Relaxed structures: R-3c AlF3(10-11) on R-3c CaCO3(0001)

2 cells of AlF3(10-11) on 2 of CaCO3(0001), with [01-1-1] along [11-20]; the film is strained by +4.4% and −1.1% in the plane and +0.0% along its normal. The learned potential PET-MAD placed the film on the substrate, for up to three pairs of terminations. DFT then relaxed up to 6 Å on each side of the interface, with the rest of the substrate held and the rest of the film rigid, and the same atoms of each slab alone.

The strained slab of R-3c AlF3(10-11) alone (20 Al and 60 F atoms), relaxed in r2SCAN+rVV10:
80
Lattice="-2.5032 4.3357 0 -7.5096 -4.3357 0 0 0 34.56" pbc="T T F"
F -7.326 1.351 6.996
F -2.51 0.782 7.119
F -8.446 -1.742 8.242
Al -2.315 1.629 8.512
Al -5.214 -2.935 8.559
F -6.646 -3.667 9.115
F -3.961 0.722 9.137
F -5.393 -1.376 9.275
F -3.111 2.967 9.408
F -6.487 0.835 9.631
F -1.585 0.824 9.92
Al -4.992 0.034 10.364
Al -0.124 -0.028 10.474
F -8.656 -0.865 11.084
F -3.624 -0.883 11.091
F -7.152 -2.928 11.45
F -4.688 1.412 11.453
F -6.149 -0.634 11.643
F -3.615 3.678 11.824
Al -7.574 -1.476 12.407
Al -2.582 -1.488 12.438
F -6.538 1.984 13.068
F -1.514 1.985 13.066
F -8.03 -0.05 13.421
F -3.024 -0.05 13.421
F -6.522 -2.09 13.759
F -4.019 2.245 13.759
Al -7.566 1.366 14.399
Al -2.559 1.366 14.399
F -6.11 0.477 15.03
F -1.104 0.477 15.03
F -4.596 -1.557 15.379
F -2.093 2.779 15.379
F -8.616 0.744 15.742
F -3.609 0.744 15.742
Al -5.066 -0.153 16.366
Al -2.563 4.182 16.366
F -6.527 -1.047 16.99
F -4.024 3.289 16.99
F -8.03 -3.089 17.361
F -5.527 1.247 17.361
F -9.025 -0.793 17.699
F -4.019 -0.793 17.699
Al -7.566 -1.673 18.339
Al -5.063 2.662 18.339
F -6.11 -2.562 18.97
F -3.607 1.774 18.97
F -7.099 -0.26 19.319
F -2.093 -0.26 19.319
F -8.616 -2.295 19.682
F -6.113 2.04 19.682
Al -7.569 1.143 20.306
Al -2.563 1.143 20.306
F -9.03 0.25 20.93
F -4.024 0.25 20.93
F -5.527 -1.792 21.301
F -3.024 2.544 21.301
F -6.522 0.503 21.639
F -1.516 0.503 21.639
Al -5.065 -0.33 22.288
Al -2.561 3.966 22.268
F -8.601 -1.273 22.861
F -3.622 -1.175 22.958
F -7.045 -3.302 23.27
F -4.751 1.118 23.311
F -6.107 -1.004 23.622
F -3.552 3.337 23.639
Al -7.573 -1.874 24.195
Al -5.071 2.617 24.332
F -1.412 1.539 24.853
F -6.575 1.779 25.036
F -7.962 -0.395 25.122
F -2.949 -0.276 25.249
F -6.595 -2.412 25.695
F -4.171 1.829 25.657
Al -7.702 0.995 26.081
Al -2.555 1.399 26.261
F -2.178 2.991 26.718
F -2.3 0.462 27.589
F -7.116 0.783 27.577
